Relaxed structures from a DFT study of interstitial H near the interface of Si3N4 on Si(001)

They can include metastable forms and reference structures, such as a clean host or a free molecule. Learned potentials proposed many of the starting structures, and made any amorphous part.

A periodic cell (H37N144Si326, charge +1), relaxed in HSE06:
507
Lattice="11.5491 11.5491 0 -11.5491 11.5491 0 0.5542 0.4135 28.1478" pbc="T T T"
Si -4.991 8.942 0.035
Si 6.557 8.943 0.041
N -4.679 15.08 0.036
N 6.869 15.08 0.037
N -0.137 5.007 0.112
N -5.003 10.63 0.12
N 6.546 10.63 0.121
N -0.136 16.557 0.11
H 0.093 5.98 0.263
H 0.102 17.527 0.271
N -7.503 15.492 0.471
N 4.047 15.491 0.471
N -7.395 11.767 0.575
N 4.154 11.769 0.576
Si -1.841 11.999 0.806
Si 9.709 12 0.81
Si -1.623 4.547 0.984
Si -1.833 8.47 0.966
Si -1.622 16.097 0.984
Si -1.833 20.018 0.971
Si 2.492 15.011 1.149
Si 2.491 3.463 1.15
Si -9.001 11.518 1.241
Si 2.547 11.518 1.24
Si -5.901 15.349 1.218
Si 5.648 15.35 1.219
Si 2.819 7.722 1.351
Si -5.907 11.408 1.412
Si 5.641 11.409 1.415
Si 2.821 19.27 1.352
Si -6.334 7.83 1.558
Si 5.213 7.829 1.561
Si -1.584 2.364 2.223
Si -1.585 13.912 2.222
Si 2.128 5.658 2.352
Si -1.776 6.387 2.374
Si 2.129 17.206 2.352
Si -1.775 17.935 2.375
Si -5.658 5.806 2.515
Si -1.917 10.202 2.487
Si 9.632 10.202 2.489
Si -5.658 17.353 2.516
Si -9.383 9.638 2.586
Si 2.165 9.639 2.586
Si -5.557 13.461 2.577
Si 5.992 13.463 2.579
Si -9.278 13.354 2.708
Si 2.27 13.353 2.708
Si -5.83 9.676 2.935
Si 5.717 9.676 2.936
Si 0.185 6.053 3.703
Si -3.515 13.707 3.727
Si 8.034 13.708 3.729
Si 0.186 17.602 3.704
Si 0.203 2.148 3.79
Si -3.67 6.05 3.775
Si 0.099 9.882 3.771
Si 0.202 13.697 3.79
Si -3.671 17.598 3.776
Si 0.101 21.431 3.772
Si 3.97 5.769 3.89
Si 3.971 17.318 3.89
Si -3.723 9.848 3.958
Si 7.824 9.848 3.958
Si -7.401 13.477 4.06
Si 4.148 13.476 4.06
Si -7.706 9.735 4.226
Si 3.841 9.734 4.227
Si -3.621 4.078 5.119
Si 0.181 4.108 5.113
Si 0.167 7.924 5.143
Si -3.621 15.625 5.119
Si 0.18 15.656 5.113
Si 0.167 19.473 5.144
Si 0.164 0.224 5.196
Si -3.695 7.886 5.245
Si 7.853 7.886 5.244
Si -3.656 11.818 5.23
Si 0.164 11.773 5.196
Si 7.893 11.818 5.23
Si 3.95 7.697 5.319
Si -7.502 15.474 5.304
Si 4.047 15.474 5.304
Si 3.951 19.247 5.318
Si -7.543 11.67 5.499
Si 4.005 11.67 5.5
Si -1.723 4.057 6.519
Si -1.723 15.604 6.519
Si 2.062 4.032 6.564
Si -5.619 7.838 6.6
Si 2.021 7.846 6.614
Si 5.929 7.837 6.6
Si -1.74 7.858 6.555
Si -1.741 11.727 6.603
Si 9.808 11.727 6.602
Si -5.53 15.579 6.562
Si 2.062 15.58 6.563
Si 6.019 15.58 6.562
Si -1.741 19.407 6.554
Si 2.022 19.396 6.612
Si -5.537 11.733 6.688
Si 6.012 11.734 6.689
Si -9.537 11.752 6.689
Si 2.011 11.752 6.69
Si -1.741 2.149 7.917
Si -1.738 5.948 7.939
Si -1.74 13.697 7.919
Si -1.741 17.496 7.936
Si 2.037 2.154 7.986
Si -5.582 5.931 7.959
Si 2.051 5.931 7.962
Si 5.965 5.93 7.959
Si -9.483 9.767 7.974
Si -5.578 9.754 7.976
Si -1.745 9.767 7.953
Si 2.065 9.767 7.974
Si 5.969 9.754 7.975
Si 9.804 9.767 7.952
Si -5.574 13.695 7.981
Si 2.035 13.704 7.987
Si 5.974 13.696 7.981
Si 2.054 17.481 7.958
Si 0.134 2.15 9.345
Si -3.664 5.949 9.312
Si 0.159 5.931 9.34
Si 4.006 5.956 9.284
Si -3.667 9.739 9.341
Si 7.882 9.738 9.338
Si -7.532 9.774 9.304
Si 4.016 9.774 9.304
Si -7.543 13.703 9.294
Si -3.643 13.698 9.317
Si 4.005 13.704 9.294
Si 7.905 13.701 9.316
Si -3.666 17.494 9.312
Si 0.159 17.48 9.332
Si 4.008 17.506 9.284
Si 0.165 21.294 9.35
Si 0.165 9.744 9.352
Si 0.134 13.698 9.35
Si -7.534 11.733 10.594
Si -3.662 11.732 10.604
Si 0.165 11.722 10.627
Si 4.012 11.734 10.592
Si 7.887 11.733 10.599
Si 11.715 11.726 10.621
Si -3.674 4.068 10.714
Si 0.158 4.056 10.742
Si 3.995 4.07 10.679
Si -3.68 7.819 10.74
Si 0.176 7.818 10.748
Si 4.01 7.845 10.696
Si 7.867 7.817 10.737
Si -3.675 15.613 10.715
Si 0.158 15.612 10.738
Si 3.995 15.62 10.679
Si 0.177 19.364 10.741
Si 4.014 19.395 10.696
Si -5.603 11.77 11.922
Si 5.945 11.774 11.916
Si -1.754 11.671 11.965
Si 9.796 11.676 11.958
Si -9.448 11.753 11.952
Si 2.102 11.752 11.957
Si -5.641 15.629 12.043
Si 5.911 15.638 12.042
Si -1.761 4.07 12.093
Si 2.104 4.077 12.089
Si -5.634 7.83 12.099
Si -1.755 7.785 12.107
Si 2.118 7.833 12.122
Si 5.913 7.825 12.095
Si -1.76 15.619 12.09
Si 2.103 15.632 12.086
Si -1.755 19.328 12.098
Si 2.117 19.377 12.115
Si 2.144 2.102 13.347
Si 9.805 9.757 13.334
Si -5.571 9.869 13.278
Si 2.08 9.857 13.336
Si 5.967 9.869 13.267
Si -1.748 13.607 13.266
Si 9.793 13.604 13.269
Si -5.673 13.671 13.316
Si 2.134 13.658 13.341
Si 5.872 13.677 13.308
Si 2.079 21.403 13.321
Si -1.754 9.759 13.354
Si -1.752 5.92 13.591
Si 2.131 5.926 13.592
Si 5.872 5.909 13.556
Si -1.757 17.468 13.59
Si 2.137 17.479 13.594
Si 5.876 17.465 13.56
Si -3.699 13.57 14.527
Si 7.837 13.566 14.534
Si 0.174 2.033 14.581
Si 7.868 9.736 14.642
Si -7.504 10.02 14.569
Si 4.052 10.022 14.584
Si 0.174 13.571 14.59
Si -3.685 9.74 14.679
Si 0.159 9.78 14.711
Si 0.162 21.324 14.699
Si -7.532 13.733 14.793
Si 4.01 13.76 14.773
Si -3.741 5.851 14.917
Si -3.749 17.387 14.918
Si 0.209 5.927 14.982
Si 0.207 17.46 14.973
Si 4.013 5.909 15.101
Si 4.018 17.478 15.112
Si -3.701 11.723 15.924
Si 7.846 11.694 15.912
Si -7.442 8.224 15.976
Si 4.109 8.195 15.963
Si 0.094 11.725 16.018
Si 11.659 11.728 15.994
Si 0.176 3.793 16.093
Si -3.779 7.871 16.15
Si 7.77 7.882 16.12
Si -7.54 11.819 16.132
Si 4.009 11.86 16.113
Si -3.687 15.285 16.081
Si 0.169 15.335 16.096
Si 7.859 15.294 16.075
Si 0.284 7.982 16.242
Si 0.3 19.515 16.224
Si -7.553 15.349 16.569
Si 3.991 15.364 16.565
H -1.931 9.81 17.125
H 9.636 9.811 17.149
Si 9.693 12.25 17.23
Si -1.751 3.172 17.272
Si -1.807 8.32 17.307
Si -1.861 12.229 17.28
Si -1.752 14.699 17.282
Si -1.801 19.861 17.256
Si 5.909 8.526 17.435
Si 2.352 8.679 17.386
Si -5.519 11.702 17.388
Si 6.027 11.727 17.37
Si -9.566 11.785 17.401
Si 1.995 11.794 17.393
Si 2.339 20.228 17.399
Si -5.65 8.531 17.462
Si -5.38 14.762 17.648
Si 6.165 14.781 17.641
Si 1.815 3.31 17.73
Si 1.813 14.862 17.728
N -5.47 10.132 18.172
N 6.065 10.149 18.175
N -9.5 10.24 18.262
N 2.133 10.251 18.253
N 6.287 13.111 18.449
N 1.627 1.639 18.477
N 2.773 7.431 18.537
N -5.268 13.1 18.456
N 1.635 13.195 18.474
N 2.762 18.984 18.549
N -5.907 7.38 18.736
H -5.175 6.681 18.814
N 5.633 7.434 18.753
N -1.737 3.991 18.868
N 1.344 4.521 18.942
H 0.044 7.2 18.891
H -4.733 10.093 18.885
N -1.739 15.543 18.872
N -4.894 15.877 18.943
N 6.654 15.887 18.944
N 1.34 16.077 18.939
H 0.022 18.761 18.914
H 6.442 6.897 19.04
H 5.443 10.136 18.981
Si 9.977 11.181 19.319
N 4.025 5.102 19.433
Si 4.172 6.833 19.404
N -0.396 9.885 19.428
Si -1.599 11.151 19.392
N 4.02 16.647 19.431
Si 4.174 18.381 19.409
Si 1.366 7.34 19.534
Si 1.36 18.878 19.546
N -0.456 21.427 19.529
Si -1.71 8.715 19.616
H 7.789 10.128 19.565
Si -1.705 20.205 19.565
Si -3.315 4.072 19.667
Si -3.319 15.612 19.667
Si -0.211 4.244 19.757
Si 1.263 10.152 19.783
Si -0.213 15.789 19.755
Si 1.238 21.694 19.816
Si 0.8 1.37 20.044
N 8.697 10.076 20.045
Si 0.8 12.916 20.041
N -2.771 10.077 20.123
N -0.855 12.414 20.216
N 10.676 12.423 20.194
Si -5.13 13.243 20.215
Si 6.426 13.259 20.209
Si -6.172 15.848 20.184
Si 5.375 15.857 20.188
Si 2.479 4.895 20.26
Si 2.476 16.44 20.263
H -1.475 13.19 20.416
H 10.061 13.211 20.357
N 1.661 8.737 20.542
N -3.721 14.177 20.616
N 7.837 14.177 20.609
N 1.633 20.274 20.557
N 0.51 2.921 20.654
N -6.442 14.255 20.7
N 5.115 14.26 20.702
N 0.517 14.474 20.654
N 1.757 6.336 20.811
N -9.96 11.534 20.815
N 1.617 11.537 20.799
N 1.745 17.877 20.821
H 3.966 10.16 20.928
H -7.537 10.26 20.881
N -2.236 7.764 20.987
H -5.396 8.688 21.026
N -2.26 19.319 20.97
N -3.143 5.052 21.08
N -3.149 16.605 21.081
N 4.17 7.174 21.184
H 6.075 8.534 21.238
N 4.155 18.716 21.182
N -0.589 5.062 21.265
N -0.591 16.611 21.266
Si 2.585 7.718 21.532
N -5.548 12.12 21.506
N 6.007 12.117 21.491
Si 2.582 19.266 21.536
H -5.019 5.792 21.602
Si -3.178 9.223 21.599
H -4.998 17.302 21.62
Si -1.941 6.155 21.685
N -4.905 9.239 21.726
Si 8.356 9.154 21.651
N 6.639 9.251 21.691
N -5.764 16.646 21.661
N 5.789 16.657 21.66
Si -1.938 17.686 21.691
N 3.099 4.376 21.807
N 3.102 15.922 21.808
N -7.547 10.407 21.889
N 4.005 10.401 21.915
Si -0.292 3.485 22.042
Si -0.289 15.029 22.042
Si -3.236 15.139 21.99
Si 8.318 15.143 21.989
Si 4.29 5.694 22.211
Si -8.884 11.478 22.237
Si 2.659 11.481 22.235
Si -6.655 13.345 22.158
Si 4.898 13.349 22.157
Si 4.291 17.249 22.21
Si -5.832 10.582 22.293
Si 5.712 10.596 22.298
N -1.755 2.767 22.37
N -8.371 13.128 22.358
N 3.186 13.127 22.359
N -1.756 14.321 22.371
H 0.055 8.75 22.491
H 0.062 20.302 22.51
Si 2.513 3.11 22.833
H -0.524 11.575 22.81
H 11.03 11.576 22.813
Si 2.516 14.657 22.834
N -0.233 7.956 23.049
N -0.233 19.493 23.042
N 2.418 8.08 23.116
N 2.416 19.627 23.119
N 0.831 3.047 23.213
N -2.566 9.542 23.229
N 8.997 9.537 23.219
N 0.833 14.594 23.214
N -2.259 6.42 23.416
N -2.265 17.973 23.413
N -3.538 15.358 23.698
N 8.012 15.358 23.698
Si -1.723 8.085 23.828
N -9.45 10.842 23.804
N 2.094 10.847 23.801
N -0.656 11.534 23.818
N 10.898 11.522 23.82
N -6.103 13.577 23.817
N 5.452 13.575 23.815
Si -1.708 19.621 23.843
N 4.227 5.943 23.914
Si 1.114 7.428 23.94
N -3.318 12.494 23.865
N 8.235 12.495 23.865
Si -2.43 13.959 23.899
Si 9.121 13.967 23.899
N 4.228 17.49 23.914
Si 1.118 18.97 23.943
N -5.483 10.819 24.003
N 6.072 10.819 24.003
N 1.372 5.788 24.105
N 1.373 17.331 24.106
Si -2.315 11.08 24.185
Si 9.241 11.091 24.195
H 4.423 7.918 24.269
Si 2.669 9.258 24.312
H 4.432 19.475 24.251
Si 2.672 20.803 24.316
N 3.088 3.523 24.374
Si -4.954 12.427 24.449
N 3.091 15.069 24.373
Si -3.148 5.325 24.479
H 0.615 5.277 24.547
Si 6.6 12.429 24.453
Si -3.154 16.869 24.483
H 0.621 16.82 24.557
N -7.246 8.831 24.692
N 4.303 8.834 24.689
Si 0.453 2.751 24.84
Si 2.838 5.196 24.752
Si 0.8 11.547 24.777
Si 0.451 14.299 24.841
Si 2.843 16.742 24.752
Si 0.809 23.095 24.781
N -4.501 6.289 24.891
N -4.503 17.84 24.887
Si 5.496 5.633 25.021
Si 5.499 17.183 25.021
N -1.254 2.522 25.062
N -1.256 14.075 25.062
Si -7.078 14.334 25.072
Si 4.473 14.334 25.071
N 1.407 8.447 25.32
Si -5.982 9.769 25.289
Si 5.566 9.768 25.292
N 1.402 19.992 25.32
N 1.304 1.488 25.534
N -1.447 8.403 25.549
N 1.303 13.037 25.535
N -1.448 19.952 25.553
N -6.314 15.683 25.791
N 5.237 15.682 25.789
N 0.408 4.086 25.907
N -2.743 10.832 25.856
N 8.806 10.829 25.855
N 0.407 15.634 25.908
N -2.427 4.884 26.011
N -2.426 16.438 26.01
N 0.343 10.722 26.148
N -4.969 12.552 26.19
N 6.582 12.551 26.191
N 0.344 22.27 26.151
Si -1.233 3.724 26.252
N -4.563 8.833 26.282
N 6.986 8.833 26.28
Si 0.114 9.047 26.257
N -7.617 13.27 26.315
N 3.933 13.269 26.313
Si -1.235 15.274 26.251
Si 0.118 20.596 26.264
Si -4.774 7.067 26.445
Si 6.773 7.067 26.445
Si -2.728 9.222 26.355
Si 8.818 9.22 26.36
N 2.821 5.332 26.491
N -6.791 10.572 26.525
N 4.76 10.573 26.526
N 2.822 16.879 26.491
N 5.197 6.511 26.564
N 5.199 18.059 26.565
Si -9.233 13.263 26.946
Si 2.316 13.261 26.945
H -7.502 10.029 26.993
H 4.039 10.036 26.984
Si -3.548 11.931 27.037
Si 8.001 11.93 27.041
Si -6.505 12.173 27.005
Si 5.044 12.175 27.007
Si 4.446 5.055 27.074
Si 4.448 16.604 27.074
Si 1.427 4.567 27.169
Si 1.428 16.114 27.169
H -1.295 3.237 27.63
H -1.301 14.789 27.63
Si -2.96 5.08 27.681
N -3.754 6.58 27.692
Si -2.959 16.63 27.682
N -3.755 18.13 27.69
Si 0.447 11.078 27.828
Si 0.448 22.629 27.831
N 2.075 3.178 27.942
N -2.516 12.865 27.908
N 9.037 12.862 27.906
N 2.076 14.725 27.942
N 0.05 9.255 28.022
N -9.514 11.884 28.001
N 2.036 11.883 27.999
N 0.048 20.804 28.025
H -3.161 7.312 28.07
H 2.998 8.32 28.068
N -2.708 8.996 28.062
N 8.84 8.996 28.065
H -3.787 14.527 28.13
H 7.761 14.527 28.131
H -3.165 18.861 28.073
H 2.994 19.867 28.07
